Relaxed surfaces of FeZnNi2 (Fm-3m)

Miller indices refer to the conventional cell with roughly a = 5.7 Å. A slab's termination, or an adsorbate's site, needn't be the most stable one. Unless it was free, the lattice is the bulk crystal's, which may come from another functional.

A (110) slab (6 Fe, 12 Ni and 6 Zn atoms, net moment 25.4 μB), relaxed in r2SCAN:
24
Lattice="4.0232 0 0 0 5.6896 0 0 0 24.198" pbc="T T F"
Zn 0 2.845 6.907
Fe 0 0 7.049
Ni 2.012 1.383 7.207
Ni 2.012 4.307 7.207
Ni 0 1.434 9.041
Ni 0 4.256 9.041
Fe 2.012 2.845 9.075
Zn 2.012 0 9.161
Fe 0 0 11.062
Ni 2.012 1.432 11.133
Zn 0 2.845 11.062
Ni 2.012 4.258 11.133
Zn 2.012 0 13.136
Ni 0 1.413 13.065
Fe 2.012 2.845 13.136
Ni 0 4.277 13.065
Zn 0 2.845 15.037
Fe 0 0 15.123
Ni 2.012 1.411 15.157
Ni 2.012 4.279 15.157
Ni 0 1.462 16.991
Ni 0 4.228 16.991
Fe 2.012 2.845 17.149
Zn 2.012 0 17.291

A (331) slab (16 Fe, 32 Ni and 16 Zn atoms, net moment 67.1 μB), relaxed in r2SCAN:
64
Lattice="4.0232 0 0 0 17.5367 0 0 0 24.5823" pbc="T T F"
Zn 0 2.642 7.175
Ni 0 10.057 7.579
Ni 2.012 1.25 7.665
Fe 2.012 8.752 7.755
Fe 0 17.489 7.781
Ni 0 7.458 8.144
Zn 2.012 5.984 8.198
Zn 0 14.74 8.245
Ni 2.012 16.179 8.223
Ni 0 4.61 8.777
Ni 2.012 13.416 8.804
Fe 2.012 3.283 8.889
Fe 0 12.07 8.957
Ni 2.012 10.731 9.168
Ni 0 1.823 9.436
Zn 0 9.29 9.743
Zn 2.012 0.422 9.849
Ni 2.012 7.839 9.97
Ni 0 16.555 10.049
Fe 0 6.483 10.271
Fe 2.012 15.19 10.359
Ni 2.012 5.112 10.594
Ni 0 13.833 10.685
Zn 0 3.701 11.011
Zn 2.012 12.438 10.99
Ni 2.012 2.343 11.307
Ni 0 11.111 11.333
Fe 2.012 9.716 11.571
Fe 0 0.888 11.687
Ni 0 8.337 11.946
Ni 2.012 17.011 12.053
Zn 2.012 6.955 12.25
Zn 0 15.658 12.332
Ni 0 5.602 12.529
Ni 2.012 14.277 12.636
Fe 2.012 4.189 12.895
Fe 0 12.897 13.012
Ni 2.012 11.502 13.249
Ni 0 2.733 13.276
Zn 2.012 1.376 13.571
Zn 0 10.175 13.593
Ni 2.012 8.78 13.897
Ni 0 17.501 13.988
Fe 0 7.423 14.223
Fe 2.012 16.13 14.311
Ni 2.012 6.058 14.534
Ni 0 14.774 14.613
Zn 0 4.654 14.733
Zn 2.012 13.323 14.839
Ni 2.012 3.253 15.146
Ni 0 11.883 15.414
Fe 2.012 10.543 15.626
Fe 0 1.793 15.693
Ni 2.012 0.466 15.805
Ni 0 9.197 15.778
Zn 2.012 7.873 16.337
Ni 0 6.434 16.359
Ni 2.012 15.155 16.438
Zn 0 16.629 16.384
Fe 2.012 5.125 16.801
Fe 0 13.861 16.827
Ni 0 3.826 16.917
Ni 2.012 12.556 17.003
Zn 2.012 2.434 17.407

A (111) slab (8 Fe, 16 Ni and 8 Zn atoms, net moment 33.2 μB), relaxed in r2SCAN with the first 10 atoms held:
32
Lattice="4.0232 0 0 0 6.9684 0 0 0 27.2797" pbc="T T F"
Fe 0 2.323 11.997
Fe 2.012 5.807 11.997
Ni 2.012 1.161 12.819
Ni 0 4.646 12.819
Zn 0 0 13.64
Zn 2.012 3.484 13.64
Ni 0 2.323 14.461
Ni 2.012 5.807 14.461
Fe 2.012 1.161 15.282
Fe 0 4.646 15.282
Zn 0 2.312 7.185
Ni 2.012 1.168 8.072
Ni 0 4.651 8.066
Fe 2.012 3.491 8.592
Fe 0 0.026 8.661
Ni 2.012 5.82 9.415
Ni 0 2.332 9.593
Zn 2.012 1.143 10.411
Zn 0 4.675 10.396
Ni 0 0.002 11.189
Ni 2.012 3.484 11.159
Ni 0 0 16.121
Ni 2.012 3.482 16.091
Zn 0 2.341 16.869
Zn 2.012 5.778 16.883
Ni 2.012 1.152 17.687
Ni 0 4.633 17.864
Fe 2.012 3.458 18.619
Fe 0 6.962 18.688
Ni 0 2.316 19.208
Ni 2.012 5.802 19.214
Zn 2.012 1.172 20.095

A (210) slab (18 Fe, 36 Ni and 18 Zn atoms, net moment 78.2 μB), relaxed in r2SCAN:
72
Lattice="5.6896 0 0 0 12.7224 0 0 0 25.5902" pbc="T T F"
Zn 2.845 3.718 7.131
Fe 0 3.759 7.21
Ni 1.353 1.958 7.912
Ni 4.337 1.958 7.912
Ni 1.407 8.388 7.882
Ni 4.282 8.388 7.882
Zn 0 6.4 8.066
Fe 2.845 6.468 8.193
Zn 2.845 12.696 8.167
Fe 0 12.71 8.276
Ni 1.433 4.552 8.951
Ni 4.257 4.552 8.951
Ni 1.367 10.861 8.984
Ni 4.322 10.861 8.984
Fe 0 8.982 9.648
Fe 2.845 2.606 9.673
Zn 2.845 9.012 9.673
Zn 0 2.648 9.763
Ni 1.418 6.996 10.105
Ni 4.271 6.996 10.105
Ni 1.423 0.631 10.174
Ni 4.266 0.631 10.174
Fe 2.845 11.454 10.829
Fe 0 5.136 10.872
Zn 2.845 5.13 10.88
Zn 0 11.46 10.909
Ni 1.434 3.246 11.624
Ni 4.255 3.246 11.624
Ni 1.435 9.563 11.6
Ni 4.255 9.563 11.6
Fe 0 1.265 12.114
Zn 2.845 1.264 12.085
Zn 0 7.609 12.051
Fe 2.845 7.6 12.061
Ni 1.415 5.725 12.795
Ni 4.275 5.725 12.795
Ni 1.443 12.086 12.795
Ni 4.246 12.086 12.795
Zn 0 3.841 13.539
Fe 2.845 3.851 13.529
Fe 0 10.185 13.477
Zn 2.845 10.186 13.506
Ni 1.435 1.887 13.99
Ni 4.255 1.887 13.99
Ni 1.434 8.205 13.967
Ni 4.255 8.205 13.967
Fe 0 6.314 14.718
Zn 2.845 6.32 14.71
Zn 0 12.713 14.681
Fe 2.845 12.718 14.761
Ni 1.423 10.819 15.416
Ni 4.266 10.819 15.416
Ni 1.418 4.454 15.485
Ni 4.271 4.454 15.485
Zn 0 8.802 15.827
Zn 2.845 2.439 15.917
Fe 0 2.468 15.942
Fe 2.845 8.845 15.918
Ni 1.367 0.589 16.607
Ni 4.322 0.589 16.607
Ni 1.433 6.898 16.639
Ni 4.257 6.898 16.639
Fe 0 11.463 17.314
Fe 2.845 4.982 17.397
Zn 2.845 11.477 17.423
Zn 0 5.051 17.524
Ni 1.407 3.062 17.708
Ni 4.282 3.062 17.708
Ni 1.353 9.492 17.678
Ni 4.337 9.492 17.678
Fe 0 7.691 18.38
Zn 2.845 7.732 18.46
